Relaxed structures from a DFT study of CO2 adsorbed on Mo(110)

They can include metastable forms and reference structures, such as a clean host or a free molecule. Learned potentials proposed many of the starting structures, and made any amorphous part.

A slab (CMo64O2), relaxed in rev-vdW-DF2 with the first 32 atoms held:
67
Lattice="10.9074 0 0 -3.6358 10.2836 0 0 0 22.5" pbc="T T F"
Mo 0 0 6
Mo 2.727 0 6
Mo 5.454 0 6
Mo 8.181 0 6
Mo -0.909 2.571 6
Mo 1.818 2.571 6
Mo 4.545 2.571 6
Mo 7.272 2.571 6
Mo -1.818 5.142 6
Mo 0.909 5.142 6
Mo 3.636 5.142 6
Mo 6.363 5.142 6
Mo -2.727 7.713 6
Mo 0 7.713 6
Mo 2.727 7.713 6
Mo 5.454 7.713 6
Mo 0.909 1.285 8.226
Mo 3.636 1.285 8.226
Mo 6.363 1.285 8.226
Mo 9.089 1.285 8.226
Mo 0 3.856 8.226
Mo 2.727 3.856 8.226
Mo 5.454 3.856 8.226
Mo 8.181 3.856 8.226
Mo -0.909 6.427 8.226
Mo 1.818 6.427 8.226
Mo 4.545 6.427 8.226
Mo 7.272 6.427 8.226
Mo -1.818 8.998 8.226
Mo 0.909 8.998 8.226
Mo 3.636 8.998 8.226
Mo 6.363 8.998 8.226
Mo 0.03 0.042 10.401
Mo 3.626 5.128 10.444
Mo 2.73 0.003 10.458
Mo -0.908 2.575 10.458
Mo 1.826 2.582 10.461
Mo 4.549 2.571 10.469
Mo 7.273 2.567 10.456
Mo 0.908 5.146 10.469
Mo 9.081 5.148 10.452
Mo 6.353 5.154 10.484
Mo -0.004 7.713 10.456
Mo 2.741 7.708 10.484
Mo 5.448 7.705 10.488
Mo 8.172 7.721 10.476
Mo 1.827 10.278 10.452
Mo 4.555 10.278 10.476
Mo 6.388 1.245 12.612
Mo 0.909 1.285 12.591
Mo 3.63 1.279 12.586
Mo 9.1 1.272 12.6
Mo -0.004 3.849 12.586
Mo 2.718 3.843 12.606
Mo 5.426 3.834 12.571
Mo 8.167 3.85 12.6
Mo -0.956 6.437 12.612
Mo 1.806 6.394 12.571
Mo -1.834 9.004 12.6
Mo 0.908 8.983 12.6
Mo 6.391 9.039 12.622
Mo 7.364 6.342 12.703
Mo 4.542 6.424 12.692
Mo 3.525 9.056 12.703
C 5.534 7.825 14.104
O 6.039 6.595 14.392
O 4.205 7.891 14.392

A slab (CMo64O2), relaxed in rev-vdW-DF2 with the first 32 atoms held:
67
Lattice="10.9074 0 0 -3.6358 10.2836 0 0 0 22.5" pbc="T T F"
Mo 0 0 6
Mo 2.727 0 6
Mo 5.454 0 6
Mo 8.181 0 6
Mo -0.909 2.571 6
Mo 1.818 2.571 6
Mo 4.545 2.571 6
Mo 7.272 2.571 6
Mo -1.818 5.142 6
Mo 0.909 5.142 6
Mo 3.636 5.142 6
Mo 6.363 5.142 6
Mo -2.727 7.713 6
Mo 0 7.713 6
Mo 2.727 7.713 6
Mo 5.454 7.713 6
Mo 0.909 1.285 8.226
Mo 3.636 1.285 8.226
Mo 6.363 1.285 8.226
Mo 9.089 1.285 8.226
Mo 0 3.856 8.226
Mo 2.727 3.856 8.226
Mo 5.454 3.856 8.226
Mo 8.181 3.856 8.226
Mo -0.909 6.427 8.226
Mo 1.818 6.427 8.226
Mo 4.545 6.427 8.226
Mo 7.272 6.427 8.226
Mo -1.818 8.998 8.226
Mo 0.909 8.998 8.226
Mo 3.636 8.998 8.226
Mo 6.363 8.998 8.226
Mo 0.018 0.022 10.429
Mo 7.271 2.579 10.446
Mo 3.617 5.12 10.428
Mo -0.91 2.576 10.467
Mo 1.82 2.571 10.464
Mo 4.546 2.565 10.459
Mo 0.905 5.143 10.463
Mo 6.348 5.153 10.474
Mo 9.082 5.15 10.459
Mo 0.002 7.715 10.465
Mo 2.736 7.707 10.472
Mo 5.448 7.724 10.481
Mo 8.172 7.723 10.479
Mo -0.904 10.281 10.462
Mo 1.832 10.276 10.463
Mo 4.556 10.277 10.487
Mo 0.919 1.273 12.596
Mo 3.63 1.279 12.599
Mo 6.365 1.302 12.6
Mo 9.11 1.338 12.557
Mo 2.713 3.832 12.587
Mo 5.461 3.822 12.583
Mo 0.003 3.87 12.587
Mo 8.159 3.883 12.611
Mo -0.906 6.441 12.603
Mo 1.84 6.421 12.597
Mo 4.493 6.374 12.646
Mo 7.346 6.403 12.623
Mo -1.841 9.011 12.609
Mo 0.956 8.994 12.603
Mo 6.401 8.968 12.684
Mo 3.586 9.086 12.715
C 5.442 7.774 14.133
O 4.914 8.986 14.43
O 5.097 6.672 14.701

A slab (CMo64O2), relaxed in rev-vdW-DF2 with the first 32 atoms held:
67
Lattice="10.9074 0 0 -3.6358 10.2836 0 0 0 22.5" pbc="T T F"
Mo 0 0 6
Mo 2.727 0 6
Mo 5.454 0 6
Mo 8.181 0 6
Mo -0.909 2.571 6
Mo 1.818 2.571 6
Mo 4.545 2.571 6
Mo 7.272 2.571 6
Mo -1.818 5.142 6
Mo 0.909 5.142 6
Mo 3.636 5.142 6
Mo 6.363 5.142 6
Mo -2.727 7.713 6
Mo 0 7.713 6
Mo 2.727 7.713 6
Mo 5.454 7.713 6
Mo 0.909 1.285 8.226
Mo 3.636 1.285 8.226
Mo 6.363 1.285 8.226
Mo 9.089 1.285 8.226
Mo 0 3.856 8.226
Mo 2.727 3.856 8.226
Mo 5.454 3.856 8.226
Mo 8.181 3.856 8.226
Mo -0.909 6.427 8.226
Mo 1.818 6.427 8.226
Mo 4.545 6.427 8.226
Mo 7.272 6.427 8.226
Mo -1.818 8.998 8.226
Mo 0.909 8.998 8.226
Mo 3.636 8.998 8.226
Mo 6.363 8.998 8.226
Mo 8.201 0.024 10.43
Mo 0.871 5.096 10.395
Mo 1.82 2.564 10.464
Mo 4.542 2.57 10.456
Mo 7.266 2.578 10.466
Mo 9.99 2.563 10.46
Mo 9.079 5.144 10.462
Mo 3.626 5.151 10.475
Mo 6.339 5.162 10.472
Mo -2.721 7.716 10.462
Mo 0.013 7.704 10.478
Mo 2.743 7.712 10.472
Mo 5.447 7.718 10.475
Mo -3.631 10.282 10.467
Mo -0.892 10.268 10.466
Mo 1.827 10.273 10.475
Mo 0.907 1.284 12.59
Mo 3.671 1.267 12.594
Mo 6.376 1.339 12.581
Mo 9.101 1.297 12.598
Mo 2.709 3.846 12.595
Mo -0.015 3.86 12.585
Mo 5.42 3.893 12.598
Mo 8.19 3.86 12.594
Mo 1.772 6.346 12.576
Mo -0.917 6.423 12.607
Mo 7.254 6.448 12.601
Mo -1.775 8.986 12.598
Mo 6.347 9.018 12.591
Mo 3.681 9.058 12.595
Mo 0.917 9.043 12.705
Mo 4.6 6.385 12.814
C 2.819 7.316 14.129
O 2.423 8.621 14.305
O 3.886 6.903 14.747
